Relaxed surfaces of KBa3F4CN5 (Cmme)

Miller indices refer to the conventional cell with roughly a = 8.7 Å, b = 8.7 Å, c = 13.3 Å. A slab's termination, or an adsorbate's site, needn't be the most stable one. Unless it was free, the lattice is the bulk crystal's, which may come from another functional.

A (001) slab (6 Ba, 2 C, 8 F, 2 K and 10 N atoms), relaxed in r2SCAN+rVV10 with the first 8 atoms held:
28
Lattice="6.1065 0 0 -0.1107 6.1055 0 0 0 28.8942" pbc="T T F"
Ba 1.499 1.526 12.559
Ba 4.497 4.579 12.637
F 3.018 0.035 14.113
F -0.02 3.018 14.113
F 0.007 0.007 14.185
F 2.991 3.045 14.185
Ba 4.552 1.526 15.687
Ba 1.444 4.579 15.687
N 2.379 0.662 8.202
C 1.499 1.526 8.18
N 0.619 2.39 8.202
Ba 4.552 1.526 9.499
Ba 1.444 4.579 9.499
F 3.03 3.085 10.945
F 5.964 6.073 10.945
F 6.006 3.097 11.136
F 2.987 6.061 11.136
N 5.379 3.713 17.293
C 4.497 4.579 17.303
N 3.614 5.446 17.293
N 0.676 0.688 17.432
N 1.499 1.526 17.428
N 2.322 2.365 17.432
K 4.552 1.526 19.261
K 1.444 4.579 19.261
N 3.672 3.74 20.598
N 4.497 4.579 20.598
N 5.321 5.419 20.598

A (001) slab (6 Ba, 2 C, 8 F, 2 K and 10 N atoms), relaxed in r2SCAN+rVV10:
28
Lattice="6.1065 0 0 -0.1107 6.1055 0 0 0 29.0402" pbc="T T F"
K 4.552 1.526 8.203
N 3.714 3.704 9.684
N 4.497 4.579 9.685
N 5.28 5.455 9.684
C 1.499 1.526 9.845
N 2.464 0.755 9.854
N 0.534 2.298 9.854
Ba 1.444 4.579 11.292
Ba 4.552 1.526 11.561
F 2.981 3.086 12.931
F -0.093 6.073 12.931
F 6.046 3.119 13.005
F 2.948 6.039 13.005
Ba 1.499 1.526 14.48
Ba 4.497 4.579 14.56
F 3.048 0.066 16.035
F -0.05 2.986 16.035
F 6.089 0.033 16.109
F 3.015 3.02 16.109
Ba 1.444 4.579 17.479
Ba 4.552 1.526 17.749
N 5.462 3.808 19.186
C 4.497 4.579 19.195
N 3.532 5.35 19.186
N 0.716 0.651 19.357
N 1.499 1.526 19.356
N 2.282 2.402 19.357
K 1.444 4.579 20.837

A (203) slab (24 Ba, 8 C, 32 F, 8 K and 40 N atoms), relaxed in r2SCAN+rVV10:
112
Lattice="8.5572 0 0 -4.2786 18.6051 0 0 0 27.3321" pbc="T T F"
F 0.032 0.54 7.96
F 4.246 0.54 7.96
N -2.139 14.931 8.334
F 2.139 4.309 8.4
F 6.418 4.169 8.539
Ba -0.119 16.611 8.502
Ba 4.397 16.611 8.502
N 0.963 13.932 8.704
N 2.139 13.931 8.707
N 3.316 13.932 8.704
N 6.418 9.073 8.888
Ba 6.418 1.664 8.964
Ba 2.139 1.799 9.022
C -2.139 13.892 9.001
K -0.147 10.72 9.077
K 4.426 10.72 9.077
N 0.964 8.123 9.417
N 2.139 8.125 9.422
N 3.315 8.123 9.417
F 2.139 17.499 9.416
Ba -0.023 5.409 9.546
Ba 4.302 5.409 9.546
C 6.418 8.048 9.536
F -2.139 17.774 9.536
N -2.139 12.88 9.702
F -0.019 2.792 10.115
F 4.298 2.792 10.115
N 6.418 6.99 10.215
N 2.139 11.662 10.938
F -0.002 16.117 11.006
F 4.281 16.117 11.006
N 2.139 5.736 11.368
F 6.418 1.182 11.498
Ba 0.013 13.445 11.455
Ba 4.266 13.445 11.455
F 2.139 1.178 11.608
N -2.139 10.728 11.883
N -0.966 10.73 11.885
N 5.244 10.73 11.885
C 2.139 10.845 11.871
K -0.06 7.856 12.117
K 4.338 7.856 12.117
Ba -2.139 17.201 12.16
Ba 2.139 17.227 12.155
C 2.139 4.913 12.286
N -0.965 5.039 12.397
N 5.243 5.039 12.397
N 6.418 5.04 12.401
F -2.139 14.561 12.587
F 2.139 14.623 12.557
Ba -0.003 2.329 12.715
Ba 4.281 2.329 12.715
N 2.139 10.047 12.812
N 2.139 4.075 13.198
F 0.002 18.314 13.252
F 4.276 18.314 13.252
N 6.418 8.648 14.134
F 0.002 13.014 14.08
F 4.276 13.014 14.08
N 6.418 2.676 14.52
Ba 0.003 10.394 14.617
Ba 4.276 10.394 14.617
F -2.139 16.767 14.745
F 2.139 16.705 14.775
N 0.965 7.684 14.935
N 2.139 7.683 14.932
N 3.314 7.684 14.935
C 6.418 7.81 15.046
K 0.06 4.867 15.216
K 4.219 4.867 15.216
Ba -2.139 14.127 15.172
Ba 2.139 14.101 15.177
N 0.966 1.993 15.447
N 2.139 1.995 15.45
N 3.313 1.993 15.447
C 6.418 1.878 15.461
F -2.139 11.545 15.724
F 2.139 11.541 15.834
Ba 0.013 17.883 15.877
Ba 4.266 17.883 15.877
N 6.418 6.986 15.964
F -0.002 15.211 16.326
F 4.281 15.211 16.326
N 6.418 1.061 16.394
N 2.139 5.733 17.117
F 0.019 9.931 17.217
F 4.26 9.931 17.217
N -2.139 18.448 17.63
C 2.139 4.674 17.796
Ba 0.023 7.314 17.786
Ba 4.256 7.314 17.786
F -2.139 13.554 17.796
N -0.964 4.599 17.915
N 5.242 4.599 17.915
N 6.418 4.598 17.91
F 2.139 13.829 17.916
K 0.147 2.003 18.255
K 4.131 2.003 18.255
Ba -2.139 10.924 18.311
C -2.139 17.436 18.332
N 2.139 3.65 18.444
Ba 2.139 11.058 18.368
N 0.963 17.396 18.628
N 2.139 17.397 18.625
N 3.316 17.396 18.628
F 2.139 8.554 18.793
Ba -0.119 14.717 18.83
Ba 4.397 14.717 18.83
F 6.418 8.414 18.932
N -2.139 16.397 18.998
F -0.032 12.183 19.372
F 4.311 12.183 19.372

A (113) slab (18 Ba, 6 C, 24 F, 6 K and 30 N atoms), relaxed in r2SCAN+rVV10:
84
Lattice="6.1065 0 0 0.3322 22.6008 0 0 0 26.2061" pbc="T T F"
N 2.396 18.548 8.132
Ba 1.885 21.153 8.067
F 0.068 0.597 8.328
F 2.99 0.612 8.299
N 0.831 11.455 8.527
C 1.618 17.695 8.57
Ba 1.529 2.76 8.731
K 1.559 14.069 8.736
N 1.568 10.633 8.922
F 3.002 4.808 8.991
N 0.834 16.863 9.035
F 0.153 4.899 9.074
N 2.313 9.807 9.318
Ba 1.641 7.02 9.4
N 3.805 15.671 9.664
Ba 4.722 18.412 9.685
F 6.324 20.608 9.912
N 4.653 14.998 10.118
F 3.37 20.747 10.069
N 5.605 8.375 10.31
Ba 4.558 0.294 10.39
K 4.772 10.993 10.358
N 5.499 14.322 10.575
F 0.049 2.382 10.751
F 3.022 2.407 10.812
C 4.623 7.796 10.76
Ba 4.598 4.555 11.043
N 3.64 7.188 11.22
N 2.418 13.323 11.45
Ba 1.623 16.015 11.595
F 3.232 18.125 11.832
F 6.187 18.178 11.903
C 1.563 12.595 11.974
N 0.729 6.136 12.056
K 1.562 9.01 12.235
Ba 1.727 20.281 12.151
N 0.708 11.884 12.51
F 3.266 22.408 12.504
F 6.392 22.47 12.541
N 1.546 5.47 12.569
Ba 1.502 2.042 12.985
N 2.369 4.802 13.078
N 3.738 10.711 13.128
Ba 4.605 13.471 13.221
N 4.56 10.043 13.637
N 5.398 3.629 13.696
F 6.153 15.644 13.665
F 3.173 15.706 13.702
K 4.544 6.503 13.971
N 5.378 9.377 14.15
Ba 4.711 17.833 14.055
C 4.544 2.918 14.232
F 6.358 19.936 14.303
F 3.206 19.989 14.374
Ba 4.816 22.099 14.611
N 3.689 2.19 14.756
N 2.467 8.325 14.986
Ba 1.508 10.958 15.163
C 1.483 7.717 15.446
F 3.085 13.106 15.394
F 6.058 13.131 15.455
N 0.608 1.191 15.631
K 1.335 4.52 15.848
Ba 1.549 15.219 15.816
N 0.502 7.138 15.896
N 1.454 0.515 16.088
F 3.068 17.366 16.137
F 6.221 17.506 16.294
Ba 1.716 19.702 16.521
N 2.634 22.443 16.543
Ba 4.465 8.493 16.806
N 3.793 5.706 16.888
F 5.953 10.614 17.132
F 3.104 10.705 17.215
N 5.605 21.251 17.171
N 4.539 4.88 17.284
K 4.547 1.445 17.47
Ba 4.577 12.753 17.475
C 4.821 20.419 17.636
N 5.275 4.058 17.679
F 3.117 14.901 17.907
F 6.038 14.916 17.879
Ba 4.554 16.961 18.139
N 4.042 19.566 18.075

A (111) slab (12 Ba, 4 C, 16 F, 4 K and 20 N atoms), relaxed in r2SCAN+rVV10:
56
Lattice="6.1065 0 0 0.1107 14.5802 0 0 0 27.3062" pbc="T T F"
Ba 1.394 4.266 8.103
N 5.435 5.874 8.211
F 2.765 2.233 8.805
F 5.999 2.372 8.819
C 4.402 5.689 8.837
N 3.205 9.383 9.385
N 3.365 5.464 9.497
Ba 1.258 0.299 9.587
K 1.225 7.38 9.859
N 4.155 9.244 10.046
F 2.791 12.899 10.296
F 5.997 12.896 10.271
Ba 4.347 3.035 10.723
N 5.116 9.103 10.728
N 0.509 4.826 10.843
Ba 1.342 10.903 11.01
F 5.882 1.043 11.526
F 2.744 1.109 11.572
N 1.343 4.559 11.626
Ba 4.393 13.579 12.209
K 4.343 6.247 12.264
N 2.101 8.469 12.312
N 2.182 4.29 12.401
F 5.889 11.512 13.002
F 2.845 11.584 12.997
C 1.218 8.047 13.069
N 5.221 3.629 13.482
Ba 1.227 1.76 13.648
Ba 4.326 9.503 13.658
N 0.332 7.634 13.824
C 4.335 3.216 14.238
F 2.818 14.259 14.309
F 5.881 14.332 14.305
N 3.371 6.973 14.906
N 3.452 2.795 14.994
K 1.21 5.016 15.043
Ba 1.271 12.264 15.097
N 4.21 6.704 15.68
F 2.808 10.155 15.734
F 5.777 10.22 15.78
Ba 4.21 0.36 16.296
N 5.044 6.438 16.463
N 0.437 2.16 16.578
Ba 1.206 8.229 16.583
F 2.872 12.945 17.01
F 5.773 12.948 17.035
N 1.397 2.019 17.261
K 4.327 3.884 17.447
Ba 4.295 10.964 17.719
N 2.188 5.799 17.809
N 2.348 1.88 17.921
C 1.151 5.574 18.469
F 5.66 8.891 18.487
F 2.788 9.031 18.501
N 0.117 5.389 19.095
Ba 4.159 6.997 19.203

A (001) slab (12 Ba, 4 C, 16 F, 4 K and 20 N atoms), relaxed in r2SCAN+rVV10 with the first 30 atoms held:
56
Lattice="6.1065 0 0 -0.1107 6.1055 0 0 0 42.2805" pbc="T T F"
Ba 1.499 1.526 14.481
Ba 4.497 4.579 14.559
F 3.018 0.035 16.035
F -0.02 3.018 16.035
F 0.007 0.007 16.107
F 2.991 3.045 16.107
Ba 4.552 1.526 17.61
Ba 1.444 4.579 17.61
N 5.379 3.713 19.211
C 4.497 4.579 19.218
N 3.615 5.446 19.211
N 0.676 0.688 19.364
N 1.499 1.526 19.368
N 2.322 2.365 19.364
K 4.552 1.526 21.14
K 1.444 4.579 21.14
N 3.674 3.741 22.916
N 4.497 4.579 22.913
N 5.32 5.417 22.916
N 2.381 0.66 23.07
C 1.499 1.526 23.063
N 0.617 2.393 23.07
Ba 4.552 1.526 24.671
Ba 1.444 4.579 24.671
F 3.005 3.06 26.173
F 6.016 3.088 26.246
F 2.978 6.071 26.246
F 5.988 6.098 26.173
Ba 1.499 1.526 27.721
Ba 4.497 4.579 27.799
K 4.552 1.526 8.203
N 3.714 3.704 9.684
N 4.497 4.579 9.685
N 5.28 5.455 9.684
C 1.499 1.526 9.845
N 2.464 0.755 9.854
N 0.534 2.298 9.854
Ba 1.444 4.579 11.292
Ba 4.552 1.526 11.561
F 2.981 3.086 12.931
F -0.093 6.073 12.931
F 6.046 3.119 13.005
F 2.948 6.039 13.005
F 6.089 0.033 29.349
F 3.048 0.066 29.276
F -0.05 2.986 29.276
F 3.015 3.02 29.349
Ba 1.444 4.579 30.719
Ba 4.552 1.526 30.989
N 5.462 3.808 32.427
C 4.497 4.579 32.435
N 3.532 5.35 32.427
N 0.716 0.651 32.597
N 1.499 1.526 32.596
N 2.282 2.402 32.597
K 1.444 4.579 34.077
